Relaxed structures from a DFT study of a Si dangling bond (backed by two Si and one O) near the interface of HfO2/SiO2 on Si(001)

They can include metastable forms and reference structures, such as a clean host or a free molecule. Learned potentials proposed many of the starting structures, and made any amorphous part.

A reaction's end (H5Hf33O130Si122, net moment 1 μB), relaxed in r2SCAN:
290
Lattice="10.8885 0 0 0 10.8885 0 1.0762 -0.3654 37.9438" pbc="T T T"
O 3.187 8.199 0.015
O 2.835 2.755 0.132
O 8.325 8.122 0.178
Si 9.471 9.276 0.244
Si 4.032 3.861 0.275
Si 1.545 1.796 0.432
Si 2.06 7.064 0.369
Si 7.517 1.802 0.549
Si 7.202 6.987 0.472
Si 9.164 3.603 0.583
Si 0.267 8.156 1.509
Si 2.784 0.097 1.57
Si 5.68 2.784 1.631
Si 8.492 0.025 1.699
Si 3.039 5.462 1.72
Si 8.303 5.401 1.787
Si 5.679 8.135 1.796
Si 0.067 2.819 1.861
Si 4.284 1.366 2.936
Si 9.802 6.804 2.972
Si 1.546 9.535 2.966
Si 7.047 9.571 3.035
Si 6.929 4.105 3.146
Si 1.567 4.168 3.071
Si 4.348 6.79 3.137
Si 9.786 1.302 3.182
Si 5.638 0.027 4.364
Si 2.94 2.728 4.353
Si 8.351 2.708 4.432
Si 0.22 5.503 4.434
Si 2.921 8.196 4.37
Si 8.428 8.171 4.359
Si 5.653 5.455 4.541
Si 0.273 10.84 4.47
Si 4.295 9.546 5.75
Si 1.617 1.372 5.774
Si 6.983 1.363 5.772
Si 4.256 4.067 5.796
Si 9.739 4.096 5.764
Si 7.071 6.839 5.79
Si 1.577 6.856 5.775
Si 9.755 9.504 5.787
Si 8.371 -0.001 7.102
Si 0.222 2.731 7.119
Si 5.643 2.724 7.137
Si 2.917 5.471 7.122
Si 5.672 8.193 7.125
Si 2.96 0.019 7.15
Si 8.401 5.453 7.157
Si 0.218 8.166 7.162
Si 4.321 1.376 8.523
Si 9.725 1.364 8.467
Si 1.568 4.117 8.484
Si 7.006 4.084 8.492
Si 4.303 6.809 8.482
Si 9.752 6.811 8.532
Si 1.582 9.533 8.498
Si 7.037 9.548 8.496
Si 11.064 -0.017 9.826
Si 8.355 2.708 9.847
Si 2.961 2.786 9.833
Si 5.702 0.023 9.866
Si 5.655 5.448 9.858
Si 11.105 5.444 9.881
Si 2.961 8.18 9.854
Si 8.374 8.179 9.874
Si 1.568 1.383 11.074
Si 9.69 4.085 11.194
Si 1.592 6.821 11.216
Si 6.996 6.817 11.223
Si 4.362 9.535 11.199
Si 7.034 1.36 11.285
Si 4.323 4.107 11.271
Si 9.713 9.539 11.266
Si 2.973 0.087 12.404
Si 11.067 2.658 12.435
Si 2.971 5.515 12.607
Si 8.346 5.462 12.578
Si 5.687 8.182 12.635
Si 11.116 8.175 12.58
Si 8.336 -0.038 12.698
Si 5.684 2.729 12.658
Si 1.534 4.042 13.715
Si 1.674 9.609 13.751
Si 4.285 1.313 13.936
Si 9.791 1.326 13.931
Si 9.739 6.817 13.937
Si 7.018 4.121 14.033
Si 4.258 6.92 14.052
Si 7.007 9.484 14.161
Si 2.628 2.518 15.072
Si 10.943 5.183 15.079
Si 0.563 0.185 15.171
Si 8.733 2.969 15.194
Si 3.283 8.774 15.229
Si 5.099 10.402 15.247
Si 5.854 5.766 15.317
Si 8.245 7.847 15.466
O 1.574 1.39 15.619
O 9.85 4.084 15.686
O 7.065 6.765 15.773
H 0.846 5.81 16.162
O 3.056 3.337 16.41
O 8.18 2.189 16.522
H 5.374 -0.053 16.648
O 11.201 10.248 16.571
O 5.11 5.413 16.725
O 2.492 8.652 16.695
O 8.913 8.105 16.955
Si 1.286 9.363 17.544
O 6.471 3.554 17.892
Si 7.857 2.723 18.015
Si 2.588 3.388 17.959
O 10.028 5.919 17.99
O 1.064 3.983 18.081
Si 5.31 4.654 18.128
Si 9.786 7.51 18.198
O 11.226 8.248 18.234
O 9.22 3.479 18.509
O 2.678 1.903 18.568
O 3.823 4.218 18.642
Si 10.498 4.503 18.649
O 1.965 10.265 18.703
O 7.444 1.511 18.976
O 5.945 5.579 19.298
Si 2.068 0.77 19.528
O 9.004 7.748 19.63
O 0.567 1.291 19.893
O 6.665 10.081 19.988
O 10.722 4.757 20.22
Si 7.531 0.555 20.261
O 9.128 0.268 20.442
Si 6.385 5.196 20.812
O 2.933 0.596 20.878
Si 10.39 1.045 21.058
O 7.829 4.54 21.086
Si 9.197 8.001 21.225
Hf 5.997 8.81 21.319
O 5.282 4.164 21.443
O 6.38 6.67 21.513
O 10.367 8.964 21.587
O 7.077 1.22 21.653
O 3.252 5.768 21.668
Hf 9.718 4.477 21.83
O 10.03 2.429 21.902
O 4.144 8.242 21.884
O 9.322 6.591 22.081
O 7.857 8.581 22.055
O 2.848 3.154 22.173
Si 3.887 4.375 22.198
O 1.547 7.705 22.155
O 11.043 0.291 22.339
Si 3.011 7.195 22.374
O 5.389 10.289 22.581
Hf 3.146 1.045 22.791
O 11.29 4.824 23.149
Hf 0.69 9.244 23.127
Hf 7.581 6.647 23.334
O 2.582 9.966 23.291
Hf 6.576 0.86 23.54
O 4.9 1.969 23.587
O 1.588 1.823 23.739
O 6.468 5.02 23.823
O 3.838 4.611 23.855
Hf 10.433 1.55 23.96
O 8.406 1.993 24.01
O 8.858 4.876 23.953
O 3.345 7.218 24.049
O 5.878 7.627 24.04
Hf 4.435 9.205 24.13
Hf 1.843 3.838 24.177
Hf 10.427 6.043 24.736
O 11.459 7.839 24.663
O 10.632 10.612 24.736
O 8.727 7.463 24.79
O 6.218 10.157 24.895
Hf 7.501 3.618 25.015
Hf 5.038 5.935 24.987
O 3.714 0.346 25.06
O 10.996 3.083 25.261
O 6.579 1.682 25.55
O 1.377 5.49 25.47
Hf 4.539 2.21 25.724
O 2.714 3.02 25.903
O 5.585 4.022 25.933
Hf 2.154 7.326 26.012
O 3.713 8.782 26.032
O 6.696 6.283 26.326
O 3.757 6.032 26.511
O 8.6 9.778 26.525
O 9.786 6.003 26.61
Hf 6.817 -0.235 26.759
Hf 8.295 7.595 26.785
Hf 10.519 10.429 26.791
O 1.452 0.784 26.851
O 7.992 3.767 26.908
O 1.278 9.129 26.87
Hf 3.017 10.483 26.906
O 9.92 1.461 27.035
Hf 0.935 2.724 27.16
O 4.687 0.9 27.355
O 6.489 8.828 27.558
Hf 6.505 4.924 27.894
O 9.97 7.953 28.021
O 1.942 6.912 28.072
O 7.262 1.141 28.195
O 10.386 3.921 28.203
O 2.235 3.8 28.322
Hf 8.872 2.504 28.379
O 4.9 3.678 28.457
Hf 3.375 5.479 28.496
O 8.02 6.18 28.549
Hf 9.952 5.862 28.752
O 5.22 6.399 28.85
O 2.769 9.729 28.867
O 10.616 10.342 28.875
Hf 0.832 8.521 28.977
Hf 5.592 1.886 29.207
O 0.92 1.875 29.349
O 7.293 3.477 29.405
Hf 5.758 8.34 29.388
O 5.402 10.497 29.665
O 3.72 1.516 29.899
O 11.066 6.945 30.113
Hf 2.35 2.979 30.203
O 9.274 1.89 30.274
O 2.9 5.122 30.383
O 7.375 8.212 30.364
Hf 3.596 10.374 30.524
Hf 10.895 0.498 30.586
O 9.533 4.676 30.735
O 4.397 8.481 30.889
O 0.921 9.37 30.884
O 5.844 2.508 31.239
Hf 7.923 3.252 31.395
O 1.935 0.866 31.611
O 1.048 3.696 31.655
Si 7.705 8.411 31.933
Si 10.57 4.514 31.955
O 3.496 3.388 32.072
O 7.065 4.935 32.071
Hf 11.16 7.875 32.135
O 9.167 7.852 32.197
O 9.874 0.097 32.275
O 2.39 7.218 32.259
O 7.454 9.959 32.306
Si 4.824 2.602 32.514
Hf 2.509 5.191 32.463
O 7.801 1.712 32.624
O 11.229 5.822 32.623
O 3.199 9.842 32.701
O 6.494 7.597 32.751
Si 8.4 0.252 32.917
O 4.249 1.12 32.885
O 4.718 5.95 32.942
Si 2.735 0.479 33
Hf 4.052 7.961 32.951
O 9.745 3.601 33.054
Si 6.368 5.944 33.088
O 5.434 3.315 33.848
O 11.197 8.722 33.926
O 1.914 0.779 34.323
O 2.435 5.206 34.426
O 8.251 0.07 34.54
O 7.179 5.845 34.5
Si 9.968 3.445 34.716
O 3.418 7.627 34.816
O 11.493 2.891 35.052
O 8.77 2.52 35.244
O 9.257 7.471 35.234
O 3.473 2.541 35.327
O 9.629 4.92 35.271
Si 1.939 1.965 35.442
Si 5.1 2.797 35.375
Si 2.444 6.463 35.44
Si 10.754 8.142 35.356
O 6.184 1.567 35.526
Si 8.479 6.067 35.463
Si 7.8 1.246 35.552
O 11.825 6.988 35.733
H 3.89 9.889 36.497
O 5.431 3.807 36.614
O 10.805 9.233 36.591
O 1.825 1.306 36.917
O 2.899 5.918 36.903
O 8.159 0.786 37.048
O 7.859 6.001 36.963
H 10.752 3.655 37.206
H 6.096 9.518 37.345
Si 4.656 9.401 37.679

A reaction's end (H5Hf33O130Si122, net moment 1 μB), relaxed in HSE06:
290
Lattice="10.8885 0 0 0 10.8885 0 1.0762 -0.3654 37.9438" pbc="T T T"
O 2.855 2.719 0.162
O 8.323 8.103 0.217
Si 4.035 3.839 0.292
Si 9.465 9.256 0.268
Si 1.592 1.726 0.423
Si 2.003 7.043 0.379
Si 7.203 6.965 0.5
Si 4.108 9.391 0.464
Si 7.51 1.789 0.58
Si 9.175 3.566 0.626
Si 0.242 8.138 1.548
Si 2.815 0.056 1.633
Si 8.485 0.007 1.714
Si 5.673 2.77 1.661
Si 3.029 5.452 1.717
Si 8.303 5.378 1.805
Si 5.641 8.18 1.757
Si 0.1 2.754 1.859
Si 4.272 1.371 2.983
Si 9.784 6.785 2.999
Si 1.523 9.521 3.006
Si 7.037 9.567 3.05
Si 1.561 4.15 3.069
Si 4.341 6.786 3.132
Si 9.782 1.282 3.194
Si 6.923 4.094 3.163
Si 5.63 0.018 4.383
Si 2.926 2.732 4.375
Si 8.349 2.697 4.435
Si 0.214 5.481 4.438
Si 2.914 8.181 4.381
Si 8.403 8.157 4.368
Si 5.642 5.452 4.539
Si 0.251 10.826 4.498
Si 1.604 1.364 5.784
Si 6.98 1.355 5.778
Si 4.247 4.07 5.804
Si 9.732 4.082 5.769
Si 1.568 6.839 5.777
Si 7.056 6.827 5.801
Si 4.285 9.534 5.759
Si 9.73 9.488 5.797
Si 8.358 -0.01 7.109
Si 0.212 2.72 7.125
Si 5.635 2.72 7.134
Si 2.907 5.465 7.129
Si 5.66 8.183 7.131
Si 2.951 0.01 7.152
Si 8.392 5.441 7.155
Si 0.205 8.151 7.158
Si 4.312 1.371 8.518
Si 9.714 1.354 8.467
Si 1.558 4.108 8.483
Si 6.997 4.075 8.489
Si 4.292 6.803 8.484
Si 9.743 6.799 8.529
Si 1.569 9.522 8.49
Si 7.024 9.54 8.497
Si 11.055 -0.028 9.817
Si 8.345 2.7 9.841
Si 2.953 2.779 9.825
Si 5.646 5.439 9.849
Si 2.95 8.175 9.847
Si 5.692 0.017 9.86
Si 11.097 5.436 9.876
Si 8.366 8.17 9.866
Si 1.56 1.373 11.059
Si 9.681 4.078 11.184
Si 1.584 6.816 11.206
Si 6.985 6.81 11.208
Si 4.352 9.529 11.189
Si 7.025 1.353 11.276
Si 4.315 4.1 11.26
Si 9.704 9.531 11.253
Si 2.966 0.082 12.388
Si 11.058 2.648 12.417
Si 5.674 2.724 12.643
Si 2.966 5.513 12.591
Si 8.336 5.458 12.559
Si 5.679 8.175 12.619
Si 11.108 8.169 12.563
Si 8.328 -0.046 12.681
Si 1.528 4.037 13.689
Si 1.668 9.602 13.73
Si 4.276 1.308 13.916
Si 9.782 1.319 13.911
Si 9.728 6.812 13.914
Si 7.01 4.119 14.009
Si 4.254 6.915 14.037
Si 7.002 9.473 14.139
Si 2.619 2.516 15.048
Si 10.931 5.175 15.046
Si 0.558 0.182 15.144
Si 8.722 2.964 15.167
Si 3.28 8.773 15.202
Si 5.095 10.395 15.216
Si 5.853 5.763 15.299
Si 8.241 7.843 15.449
O 1.563 1.39 15.579
O 9.836 4.08 15.643
O 7.061 6.763 15.746
H 0.827 5.796 16.135
O 3.036 3.333 16.388
O 8.17 2.195 16.498
O 11.207 10.252 16.547
H 5.372 -0.066 16.617
O 5.122 5.403 16.708
O 2.498 8.663 16.672
O 8.911 8.098 16.935
Si 1.291 9.371 17.519
Si 2.579 3.392 17.937
O 6.468 3.544 17.886
Si 7.858 2.724 17.994
O 10.039 5.93 17.981
O 1.063 3.997 18.069
Si 5.311 4.646 18.113
Si 9.793 7.518 18.18
O 11.23 8.257 18.203
O 9.216 3.493 18.473
O 2.658 1.911 18.551
O 3.821 4.213 18.611
Si 10.495 4.509 18.634
O 1.966 10.272 18.68
O 7.465 1.512 18.959
O 5.939 5.566 19.288
Si 2.06 0.773 19.509
O 9.023 7.763 19.616
O 11.445 1.276 19.882
O 6.662 10.09 19.971
Si 7.529 0.559 20.247
O 10.704 4.745 20.206
O 9.122 0.269 20.445
Si 6.374 5.198 20.805
O 2.926 0.611 20.856
Si 10.386 1.043 21.052
O 7.814 4.546 21.09
Si 9.196 8 21.214
Hf 5.993 8.812 21.294
O 5.268 4.176 21.44
O 6.367 6.673 21.498
O 7.067 1.224 21.634
O 10.354 8.958 21.61
O 3.243 5.781 21.671
Hf 9.708 4.479 21.822
O 10.03 2.428 21.893
O 4.148 8.249 21.879
O 7.849 8.569 22.029
O 9.311 6.588 22.061
O 2.842 3.172 22.175
Si 3.879 4.391 22.199
O 1.554 7.726 22.151
O 11.041 0.295 22.332
Si 3.014 7.21 22.372
O 5.413 10.275 22.575
Hf 3.129 1.058 22.77
O 11.27 4.822 23.148
Hf 0.695 9.255 23.127
Hf 7.573 6.651 23.32
O 2.591 9.981 23.278
Hf 6.574 0.867 23.523
O 4.884 1.954 23.57
O 1.58 1.839 23.721
O 6.465 5.029 23.828
Hf 10.432 1.564 23.948
O 3.834 4.622 23.852
O 8.849 4.884 23.943
O 8.401 2.004 24.002
O 3.346 7.232 24.044
O 5.877 7.626 24.043
Hf 4.44 9.214 24.124
Hf 1.837 3.849 24.178
Hf 10.419 6.051 24.729
O 11.456 7.848 24.659
O 10.635 10.632 24.732
O 8.72 7.455 24.782
O 6.217 10.174 24.892
Hf 7.493 3.627 25.016
Hf 5.038 5.938 24.992
O 3.709 0.349 25.067
O 11 3.082 25.26
O 6.569 1.697 25.524
O 1.37 5.503 25.454
Hf 4.531 2.208 25.704
O 2.708 3.025 25.893
O 5.578 4.026 25.934
Hf 2.152 7.334 26.008
O 3.704 8.792 26.022
O 6.692 6.288 26.335
O 3.75 6.045 26.509
O 8.607 9.781 26.521
O 9.782 6.014 26.605
Hf 6.825 -0.228 26.753
Hf 8.298 7.596 26.783
Hf 10.525 10.446 26.786
O 1.455 0.79 26.859
O 7.979 3.772 26.912
O 1.278 9.139 26.87
Hf 3.019 10.488 26.91
O 9.925 1.473 27.044
Hf 0.935 2.728 27.164
O 4.686 0.92 27.347
O 6.497 8.846 27.564
Hf 6.507 4.938 27.904
O 9.973 7.947 28.021
O 1.938 6.917 28.062
O 7.255 1.157 28.181
O 10.381 3.932 28.203
O 2.237 3.806 28.322
Hf 8.867 2.516 28.377
O 4.905 3.703 28.478
Hf 3.377 5.487 28.494
O 8.025 6.188 28.549
Hf 9.958 5.876 28.749
O 5.215 6.423 28.852
O 2.782 9.722 28.869
O 10.621 10.343 28.865
Hf 0.833 8.527 28.971
Hf 5.588 1.893 29.204
O 0.918 1.888 29.354
O 7.295 3.48 29.413
Hf 5.767 8.363 29.398
O 5.396 10.51 29.652
O 3.721 1.525 29.901
O 11.074 6.954 30.11
Hf 2.351 2.992 30.207
O 9.265 1.882 30.265
O 2.891 5.128 30.377
O 7.394 8.256 30.359
Hf 3.596 10.385 30.527
Hf 10.889 0.504 30.575
O 9.545 4.66 30.769
O 4.434 8.518 30.925
O 0.919 9.381 30.874
O 5.857 2.489 31.249
Hf 7.931 3.248 31.399
O 1.926 0.884 31.602
O 1.07 3.708 31.671
Si 7.737 8.419 31.926
Si 10.591 4.515 31.98
O 3.523 3.412 32.057
O 7.066 4.915 32.099
Hf 11.188 7.885 32.14
O 9.198 7.866 32.174
O 9.888 0.103 32.275
O 2.417 7.239 32.271
O 7.476 9.955 32.34
Si 4.827 2.602 32.512
Hf 2.532 5.216 32.461
O 7.83 1.715 32.636
O 11.255 5.834 32.615
O 6.545 7.583 32.731
O 3.165 9.856 32.686
Si 8.425 0.256 32.931
O 4.232 1.126 32.873
Si 2.718 0.492 32.989
O 4.74 5.986 32.966
Hf 4.076 7.995 32.992
O 9.791 3.609 33.097
Si 6.389 5.951 33.098
O 5.426 3.3 33.856
O 11.185 8.714 33.943
H 5.635 9.595 34.25
O 1.908 0.796 34.314
O 2.44 5.214 34.423
O 7.187 5.851 34.517
O 8.272 0.077 34.554
Si 9.993 3.447 34.753
O 3.398 7.631 34.832
H 5.169 9.334 34.783
O 11.513 2.893 35.11
O 3.488 2.519 35.348
O 8.801 2.51 35.268
O 9.626 4.913 35.311
O 9.253 7.465 35.256
Si 5.111 2.782 35.384
Si 2.434 6.46 35.445
Si 10.749 8.133 35.371
O 6.208 1.566 35.521
Si 1.954 1.953 35.459
Si 8.479 6.063 35.488
Si 7.822 1.249 35.568
O 11.815 6.977 35.739
O 5.435 3.78 36.633
O 10.801 9.209 36.618
O 1.867 1.252 36.916
O 2.869 5.905 36.91
O 7.852 6.002 36.985
O 8.156 0.793 37.07
H 10.728 3.62 37.238
O 4.098 7.896 37.925

A reaction's end (H5Hf33O130Si122, net moment 1 μB), relaxed in HSE06:
290
Lattice="10.8885 0 0 0 10.8885 0 1.0762 -0.3654 37.9438" pbc="T T T"
O 2.846 2.706 0.216
Si 4.025 3.825 0.265
Si 1.985 7.004 0.343
O 8.314 8.095 0.287
Si 9.462 9.237 0.266
Si 1.583 1.701 0.4
Si 4.093 9.354 0.383
Si 7.519 1.779 0.545
Si 7.193 6.946 0.493
Si 9.182 3.559 0.609
Si 2.825 0.02 1.607
Si 0.243 8.114 1.564
Si 8.477 -0.001 1.723
Si 5.674 2.753 1.654
Si 3.019 5.434 1.722
Si 5.619 8.175 1.74
Si 8.303 5.356 1.81
Si 0.093 2.732 1.859
Si 4.266 1.35 2.96
Si 9.778 6.767 2.996
Si 1.528 9.509 2.994
Si 7.025 9.547 3.035
Si 1.556 4.128 3.059
Si 4.331 6.782 3.118
Si 9.774 1.272 3.195
Si 6.917 4.077 3.157
Si 5.625 0.006 4.382
Si 2.925 2.71 4.375
Si 8.343 2.686 4.447
Si 0.208 5.459 4.443
Si 8.396 8.143 4.371
Si 2.907 8.169 4.391
Si 5.633 5.443 4.533
Si 0.251 10.811 4.495
Si 1.599 1.349 5.782
Si 6.973 1.339 5.778
Si 4.243 4.058 5.796
Si 9.727 4.069 5.774
Si 1.561 6.821 5.776
Si 7.048 6.813 5.797
Si 4.281 9.523 5.758
Si 9.728 9.474 5.791
Si 8.356 -0.025 7.114
Si 0.209 2.706 7.134
Si 5.63 2.709 7.139
Si 2.903 5.449 7.135
Si 5.656 8.17 7.137
Si 2.946 -0.003 7.16
Si 8.385 5.429 7.163
Si 11.087 8.136 7.163
Si 9.709 1.341 8.471
Si 4.306 1.36 8.52
Si 1.554 4.095 8.488
Si 6.992 4.062 8.492
Si 4.288 6.79 8.486
Si 9.736 6.787 8.533
Si 1.564 9.508 8.492
Si 7.021 9.526 8.5
Si 11.05 -0.041 9.826
Si 2.948 2.767 9.837
Si 5.688 0.007 9.867
Si 8.341 2.688 9.851
Si 5.642 5.427 9.858
Si 11.091 5.424 9.884
Si 2.946 8.163 9.854
Si 8.36 8.157 9.878
Si 1.554 1.361 11.066
Si 9.676 4.068 11.191
Si 1.58 6.805 11.21
Si 6.98 6.797 11.217
Si 4.349 9.518 11.193
Si 7.019 1.341 11.283
Si 4.311 4.089 11.268
Si 9.7 9.52 11.26
Si 2.962 0.071 12.399
Si 11.053 2.637 12.429
Si 8.331 5.444 12.575
Si 2.961 5.505 12.6
Si 5.675 8.166 12.63
Si 11.104 8.157 12.572
Si 8.323 -0.057 12.691
Si 5.671 2.715 12.655
Si 1.523 4.03 13.694
Si 1.664 9.59 13.735
Si 4.272 1.299 13.926
Si 9.776 1.306 13.919
Si 9.725 6.802 13.921
Si 7.003 4.107 14.025
Si 4.248 6.909 14.044
Si 6.999 9.463 14.147
Si 2.615 2.514 15.063
Si 10.93 5.167 15.059
Si 0.553 0.169 15.155
Si 8.715 2.946 15.188
Si 3.274 8.767 15.218
Si 5.094 10.388 15.227
Si 5.844 5.755 15.317
Si 8.244 7.834 15.464
O 1.556 1.382 15.567
O 9.833 4.067 15.631
O 7.06 6.754 15.734
H 0.829 5.788 16.142
O 3.025 3.333 16.393
O 8.171 2.175 16.511
O 11.206 10.24 16.549
H 5.377 -0.071 16.625
O 5.106 5.414 16.717
O 2.494 8.661 16.677
O 8.915 8.092 16.936
Si 1.29 9.368 17.541
O 6.47 3.556 17.843
Si 7.85 2.724 18.009
Si 2.572 3.389 17.954
O 10.036 5.925 17.97
O 1.058 3.999 18.066
Si 5.312 4.648 18.125
Si 9.79 7.51 18.196
O 11.229 8.246 18.2
O 2.652 1.903 18.545
O 9.215 3.493 18.461
O 3.821 4.207 18.611
Si 10.491 4.51 18.651
O 1.966 10.277 18.683
O 7.43 1.527 18.974
O 5.951 5.562 19.286
Si 2.06 0.776 19.531
O 9.016 7.766 19.613
O 11.445 1.28 19.884
O 6.655 10.095 19.977
O 10.701 4.755 20.211
Si 7.521 0.562 20.262
O 9.121 0.291 20.419
Si 6.386 5.21 20.816
O 2.933 0.615 20.863
Si 10.379 1.055 21.057
O 7.822 4.544 21.074
Si 9.197 8.014 21.218
Hf 5.987 8.828 21.325
O 5.27 4.195 21.437
O 6.389 6.69 21.489
O 10.369 8.968 21.579
O 7.072 1.221 21.651
O 3.238 5.788 21.663
Hf 9.707 4.489 21.847
O 4.136 8.25 21.801
O 10.029 2.443 21.886
O 7.862 8.593 22.037
O 9.309 6.599 22.053
O 1.551 7.733 22.143
O 2.857 3.174 22.172
Si 3.879 4.404 22.201
O 11.023 0.302 22.334
Si 3.016 7.227 22.353
O 5.392 10.296 22.592
Hf 3.145 1.066 22.792
O 11.277 4.832 23.146
Hf 0.694 9.261 23.125
Hf 7.584 6.681 23.334
O 2.59 9.984 23.273
Hf 6.578 0.875 23.551
O 4.894 1.973 23.581
O 1.582 1.845 23.714
O 3.834 4.645 23.848
O 6.472 5.055 23.812
O 8.855 4.899 23.936
Hf 10.435 1.574 23.964
O 8.404 2.019 23.999
O 3.359 7.265 24.023
O 5.878 7.66 24.016
Hf 1.841 3.859 24.186
Hf 4.431 9.243 24.153
Hf 10.424 6.059 24.745
O 11.459 7.856 24.653
O 10.637 10.639 24.724
O 8.732 7.469 24.788
O 6.218 10.186 24.909
Hf 7.488 3.643 25.014
Hf 5.044 5.959 24.983
O 3.711 0.356 25.057
O 11.009 3.099 25.258
O 1.383 5.517 25.45
O 6.575 1.713 25.53
Hf 4.538 2.22 25.721
O 2.716 3.037 25.892
O 5.577 4.042 25.91
Hf 2.155 7.349 26.012
O 3.709 8.807 26.036
O 6.699 6.296 26.317
O 3.759 6.067 26.496
O 8.608 9.793 26.522
O 9.797 6.026 26.614
Hf 6.82 -0.237 26.782
O 1.461 0.805 26.847
Hf 8.302 7.607 26.8
Hf 10.524 10.466 26.787
O 7.98 3.788 26.901
O 1.276 9.152 26.865
Hf 3.013 10.497 26.932
O 9.925 1.495 27.022
Hf 0.942 2.743 27.184
O 4.689 0.918 27.342
O 6.519 8.831 27.577
Hf 6.509 4.951 27.902
O 9.966 7.954 28.037
O 1.946 6.935 28.052
O 7.263 1.169 28.175
O 10.379 3.949 28.205
O 2.247 3.824 28.322
Hf 8.868 2.531 28.368
O 4.915 3.7 28.452
Hf 3.381 5.505 28.49
O 8.028 6.194 28.544
Hf 9.964 5.889 28.773
O 5.225 6.426 28.849
O 10.616 10.368 28.84
O 2.782 9.732 28.879
Hf 0.826 8.546 28.972
Hf 5.593 1.898 29.204
O 0.92 1.915 29.323
O 7.3 3.498 29.406
Hf 5.793 8.36 29.436
O 5.42 10.51 29.624
O 3.729 1.534 29.898
O 11.104 6.961 30.108
Hf 2.354 3.01 30.222
O 9.259 1.897 30.255
O 2.905 5.157 30.365
O 7.438 8.234 30.358
Hf 3.628 10.384 30.536
Hf 10.896 0.53 30.566
O 9.549 4.68 30.782
O 11.761 9.421 30.848
O 4.488 8.547 30.966
O 5.876 2.467 31.242
Hf 7.94 3.253 31.395
O 1.883 0.973 31.581
O 1.087 3.758 31.657
Si 7.799 8.417 31.925
O 3.557 3.461 32.029
Si 10.611 4.55 31.988
O 7.06 4.896 32.114
O 9.257 7.865 32.182
Hf 11.265 7.916 32.153
O 9.946 0.18 32.301
O 2.404 7.297 32.3
O 7.57 9.972 32.273
Hf 2.58 5.319 32.447
Si 4.816 2.591 32.481
O 11.255 5.866 32.637
O 3.015 9.858 32.581
O 7.852 1.736 32.658
O 6.62 7.572 32.73
O 4.186 1.126 32.819
Si 8.462 0.273 32.916
Si 2.672 0.493 32.946
O 4.762 6.03 33.005
O 9.817 3.625 33.107
Si 6.403 5.965 33.094
Hf 4.198 8.12 33.121
O 5.42 3.259 33.846
O 11.189 8.732 33.977
H 5.113 9.474 34.028
O 1.893 0.801 34.298
O 2.406 5.155 34.421
O 8.31 0.074 34.544
O 7.197 5.824 34.526
Si 10.003 3.449 34.748
O 3.367 7.576 34.874
O 11.512 2.888 35.147
O 8.818 2.512 35.294
O 9.636 4.904 35.343
O 9.246 7.462 35.298
Si 1.953 1.942 35.439
O 3.496 2.487 35.382
Si 5.115 2.752 35.361
Si 2.403 6.409 35.425
Si 10.751 8.112 35.371
Si 7.839 1.238 35.541
Si 8.482 6.05 35.479
O 6.232 1.57 35.554
O 11.79 6.942 35.772
O 5.418 3.763 36.628
O 10.801 9.187 36.641
O 1.86 1.238 36.913
O 2.818 5.835 36.918
O 7.855 5.983 36.993
O 8.171 0.769 37.059
H 5.809 9.552 37.116
H 10.763 3.64 37.244
O 4.082 7.845 37.919
